Relaxed structures: Fm-3m CaO(100) on Fm-3m BaSe(100)

9 cells of CaO(100) on 5 of BaSe(100), with [01-1] along [01-3]; the film is strained by +2.8% and +2.8% in the plane and −1.1% along its normal. The learned potential PET-MAD placed the film on the substrate, for up to three pairs of terminations. DFT then relaxed up to 6 Å on each side of the interface, with the rest of the substrate held and the rest of the film rigid, and the same atoms of each slab alone.

The interface (30 Ba, 72 Ca, 72 O and 30 Se atoms), relaxed in r2SCAN+rVV10:
204
Lattice="4.6734 9.3468 0 -9.3468 4.6734 0 0 0 50.4" pbc="T T F"
Se 0.002 0.005 7.145
Se -4.672 4.679 7.145
Se 0.002 4.679 7.145
Se -4.672 9.352 7.145
Se 0.002 9.352 7.145
Ba -2.334 2.34 7.168
Ba -7.008 7.014 7.168
Ba -2.334 7.014 7.168
Ba 2.339 7.014 7.168
Ba -2.334 11.687 7.168
Ba 0.003 0.005 10.397
Se -2.335 2.343 10.403
Ba -4.67 4.679 10.397
Ba 0.003 4.679 10.397
Se -7.008 7.017 10.403
Se -2.335 7.017 10.403
Se 2.338 7.017 10.403
Ba -4.67 9.352 10.397
Ba 0.003 9.352 10.397
Se -2.335 11.69 10.403
Se 0 0 13.718
Ba -2.337 2.337 13.718
Se -4.673 4.673 13.718
Se 0 4.673 13.718
Ba -7.01 7.01 13.718
Ba -2.337 7.01 13.718
Ba 2.337 7.01 13.718
Se -4.673 9.347 13.718
Se 0 9.347 13.718
Ba -2.337 11.684 13.718
Ba 0 0 17.023
Se -2.337 2.337 17.023
Ba -4.673 4.673 17.023
Ba 0 4.673 17.023
Se -7.01 7.01 17.023
Se -2.337 7.01 17.023
Se 2.337 7.01 17.023
Ba -4.673 9.347 17.023
Ba 0 9.347 17.023
Se -2.337 11.684 17.023
Ba -2.35 2.327 20.331
Se -4.677 4.674 20.342
Se -0.002 4.67 20.305
Ba -7.005 6.994 20.331
Ba -2.345 7.019 20.328
Ba 2.348 7.015 20.329
Se -4.673 9.341 20.34
Se 0.001 9.347 20.341
Se 4.669 9.342 20.342
Ba -2.338 11.683 20.348
Ba -0.006 4.667 23.472
Se -2.3 2.328 23.598
Se -7.005 7.047 23.598
Se -2.342 6.968 23.593
Se 2.294 7.011 23.593
Ba -4.599 9.259 23.649
Ba 0.087 9.416 23.65
Se -2.341 11.678 23.64
Ba -4.751 4.762 23.659
Ba 4.583 9.263 23.663
O -5.34 5.337 26.622
O -3.949 8.692 26.632
O 4.043 8.659 26.617
O 0.687 10.049 26.635
Ca -1.524 1.668 26.668
Ca -2.986 6.236 26.663
Ca 1.585 7.7 26.665
Ca -6.301 7.8 26.67
O 0.752 2.375 26.832
Ca -4.667 3.037 26.794
O -2.272 3.959 26.828
Ca -7.675 4.654 26.789
O 2.346 5.405 26.83
O -0.693 6.993 26.826
Ca -1.611 9.38 26.796
Ca -4.616 10.992 26.791
Ca 0.035 4.683 26.923
O -2.303 11.692 26.951
O -1.561 1.549 29.049
Ca -5.384 5.469 29.05
O -3.1 6.272 29.049
O -6.185 7.761 29.05
O 1.624 7.812 29.049
Ca 3.915 8.613 29.05
Ca 0.813 2.326 29.103
O -4.621 3.103 29.082
Ca -2.323 3.901 29.102
O -7.738 4.702 29.08
O 0.032 4.683 29.141
Ca 2.387 5.464 29.103
Ca -0.751 7.036 29.102
Ca -3.901 8.564 29.051
O -1.549 9.333 29.083
Ca 0.82 10.096 29.052
O -4.663 10.935 29.081
Ca -2.306 11.692 29.15
Ca -1.527 1.566 31.444
O 0.81 2.345 31.444
Ca -4.643 3.123 31.444
O -2.306 3.902 31.444
Ca -7.758 4.681 31.444
Ca 0.031 4.681 31.444
O -5.421 5.46 31.444
O 2.368 5.46 31.444
Ca -3.085 6.239 31.444
O -0.748 7.018 31.444
Ca -6.2 7.797 31.444
Ca 1.589 7.797 31.444
O -3.864 8.576 31.444
O 3.926 8.576 31.444
Ca -1.527 9.355 31.444
O 0.81 10.133 31.444
Ca -4.642 10.912 31.444
O -2.306 11.691 31.444
O -1.527 1.566 33.815
Ca 0.81 2.345 33.815
O -4.643 3.123 33.815
Ca -2.306 3.902 33.815
O -7.758 4.681 33.815
O 0.031 4.681 33.815
Ca -5.421 5.46 33.815
Ca 2.368 5.46 33.815
O -3.085 6.239 33.815
Ca -0.748 7.018 33.815
O -6.2 7.797 33.815
O 1.589 7.797 33.815
Ca -3.864 8.576 33.815
Ca 3.926 8.576 33.815
O -1.527 9.355 33.815
Ca 0.81 10.133 33.815
O -4.642 10.912 33.815
Ca -2.306 11.691 33.815
Ca -1.527 1.566 36.186
O 0.81 2.345 36.186
Ca -4.643 3.123 36.186
O -2.306 3.902 36.186
Ca -7.758 4.681 36.186
Ca 0.031 4.681 36.186
O -5.421 5.46 36.186
O 2.368 5.46 36.186
Ca -3.085 6.239 36.186
O -0.748 7.018 36.186
Ca -6.2 7.797 36.186
Ca 1.589 7.797 36.186
O -3.864 8.576 36.186
O 3.926 8.576 36.186
Ca -1.527 9.355 36.186
O 0.81 10.133 36.186
Ca -4.642 10.912 36.186
O -2.306 11.691 36.186
O -1.527 1.566 38.556
Ca 0.81 2.345 38.556
O -4.643 3.123 38.556
Ca -2.306 3.902 38.556
O -7.758 4.681 38.556
O 0.031 4.681 38.556
Ca -5.421 5.46 38.556
Ca 2.368 5.46 38.556
O -3.085 6.239 38.556
Ca -0.748 7.018 38.556
O -6.2 7.797 38.556
O 1.589 7.797 38.556
Ca -3.864 8.576 38.556
Ca 3.926 8.576 38.556
O -1.527 9.355 38.556
Ca 0.81 10.133 38.556
O -4.642 10.912 38.556
Ca -2.306 11.691 38.556
Ca -1.525 1.568 40.921
O 0.807 2.344 40.915
Ca -4.641 3.126 40.921
O -2.308 3.902 40.915
Ca -7.756 4.683 40.921
Ca 0.033 4.684 40.921
O -5.424 5.46 40.915
O 2.365 5.46 40.915
Ca -3.083 6.241 40.921
O -0.751 7.018 40.915
Ca -6.199 7.799 40.921
Ca 1.591 7.799 40.921
O -3.866 8.576 40.915
O 3.923 8.576 40.915
Ca -1.525 9.357 40.921
O 0.807 10.133 40.915
Ca -4.641 10.915 40.921
O -2.308 11.691 40.915
O -1.527 1.563 43.225
Ca 0.809 2.345 43.248
O -4.643 3.121 43.225
Ca -2.306 3.903 43.248
O -7.758 4.679 43.225
O 0.03 4.679 43.225
Ca -5.422 5.461 43.248
Ca 2.367 5.461 43.248
O -3.085 6.237 43.225
Ca -0.748 7.019 43.248
O -6.201 7.795 43.225
O 1.588 7.795 43.225
Ca -3.864 8.577 43.248
Ca 3.925 8.577 43.248
O -1.527 9.352 43.225
Ca 0.81 10.134 43.248
O -4.643 10.91 43.225
Ca -2.306 11.692 43.248

The strained slab of Fm-3m CaO(100) alone (72 Ca and 72 O atoms), relaxed in r2SCAN+rVV10:
144
Lattice="4.6734 9.3468 0 -9.3468 4.6734 0 0 0 30.24" pbc="T T F"
Ca -1.526 1.566 6.882
O 0.811 2.343 6.898
Ca -4.641 3.123 6.882
O -2.305 3.901 6.898
Ca -7.757 4.681 6.882
Ca 0.032 4.681 6.882
O -5.42 5.459 6.898
O 2.369 5.459 6.898
Ca -3.084 6.239 6.882
O -0.747 7.017 6.898
Ca -6.199 7.797 6.882
Ca 1.59 7.797 6.882
O -3.862 8.575 6.898
O 3.926 8.575 6.898
Ca -1.526 9.355 6.882
O 0.811 10.132 6.898
Ca -4.641 10.913 6.882
O -2.305 11.69 6.898
O -1.526 1.565 9.196
Ca 0.811 2.344 9.206
O -4.641 3.123 9.196
Ca -2.305 3.902 9.206
O -7.757 4.681 9.196
O 0.032 4.681 9.196
Ca -5.42 5.46 9.206
Ca 2.369 5.46 9.206
O -3.084 6.239 9.196
Ca -0.747 7.018 9.206
O -6.199 7.796 9.196
O 1.59 7.796 9.196
Ca -3.862 8.575 9.206
Ca 3.927 8.575 9.206
O -1.526 9.354 9.196
Ca 0.811 10.133 9.206
O -4.641 10.912 9.196
Ca -2.305 11.691 9.206
Ca -1.526 1.565 11.565
O 0.811 2.344 11.565
Ca -4.641 3.123 11.565
O -2.304 3.902 11.565
Ca -7.757 4.681 11.565
Ca 0.032 4.681 11.565
O -5.42 5.46 11.565
O 2.369 5.46 11.565
Ca -3.083 6.239 11.565
O -0.747 7.018 11.565
Ca -6.199 7.796 11.565
Ca 1.59 7.796 11.565
O -3.862 8.575 11.565
O 3.927 8.575 11.565
Ca -1.525 9.354 11.565
O 0.811 10.133 11.565
Ca -4.641 10.912 11.565
O -2.304 11.691 11.565
O -1.526 1.565 13.935
Ca 0.811 2.344 13.935
O -4.641 3.123 13.935
Ca -2.304 3.902 13.935
O -7.757 4.681 13.935
O 0.032 4.681 13.935
Ca -5.42 5.46 13.935
Ca 2.369 5.46 13.935
O -3.083 6.239 13.935
Ca -0.747 7.018 13.935
O -6.199 7.796 13.935
O 1.59 7.796 13.935
Ca -3.862 8.575 13.935
Ca 3.927 8.575 13.935
O -1.525 9.354 13.935
Ca 0.811 10.133 13.935
O -4.641 10.912 13.935
Ca -2.304 11.691 13.935
Ca -1.526 1.565 16.306
O 0.811 2.344 16.306
Ca -4.641 3.123 16.306
O -2.304 3.902 16.306
Ca -7.757 4.681 16.306
Ca 0.032 4.681 16.306
O -5.42 5.46 16.306
O 2.369 5.46 16.306
Ca -3.083 6.239 16.306
O -0.747 7.018 16.306
Ca -6.199 7.796 16.306
Ca 1.59 7.796 16.306
O -3.862 8.575 16.306
O 3.927 8.575 16.306
Ca -1.525 9.354 16.306
O 0.811 10.133 16.306
Ca -4.641 10.912 16.306
O -2.304 11.691 16.306
O -1.526 1.565 18.677
Ca 0.811 2.344 18.677
O -4.641 3.123 18.677
Ca -2.304 3.902 18.677
O -7.757 4.681 18.677
O 0.032 4.681 18.677
Ca -5.42 5.46 18.677
Ca 2.369 5.46 18.677
O -3.083 6.239 18.677
Ca -0.747 7.018 18.677
O -6.199 7.796 18.677
O 1.59 7.796 18.677
Ca -3.862 8.575 18.677
Ca 3.927 8.575 18.677
O -1.525 9.354 18.677
Ca 0.811 10.133 18.677
O -4.641 10.912 18.677
Ca -2.304 11.691 18.677
Ca -1.524 1.567 21.042
O 0.809 2.344 21.036
Ca -4.639 3.125 21.042
O -2.307 3.902 21.036
Ca -7.755 4.683 21.042
Ca 0.034 4.683 21.042
O -5.423 5.46 21.036
O 2.366 5.46 21.036
Ca -3.082 6.241 21.042
O -0.749 7.018 21.036
Ca -6.197 7.799 21.042
Ca 1.592 7.799 21.042
O -3.865 8.575 21.036
O 3.924 8.575 21.036
Ca -1.524 9.357 21.042
O 0.809 10.133 21.036
Ca -4.639 10.914 21.042
O -2.307 11.691 21.036
O -1.526 1.563 23.345
O -4.642 3.121 23.345
O -7.757 4.679 23.345
O 0.032 4.679 23.345
O -3.084 6.236 23.345
O -6.199 7.794 23.345
O 1.59 7.794 23.345
O -1.526 9.352 23.345
O -4.642 10.91 23.345
Ca 0.811 2.345 23.368
Ca -2.305 3.903 23.368
Ca -5.42 5.461 23.368
Ca 2.369 5.461 23.368
Ca -0.747 7.019 23.368
Ca -3.863 8.576 23.368
Ca 3.926 8.576 23.368
Ca 0.811 10.134 23.368
Ca -2.305 11.692 23.368
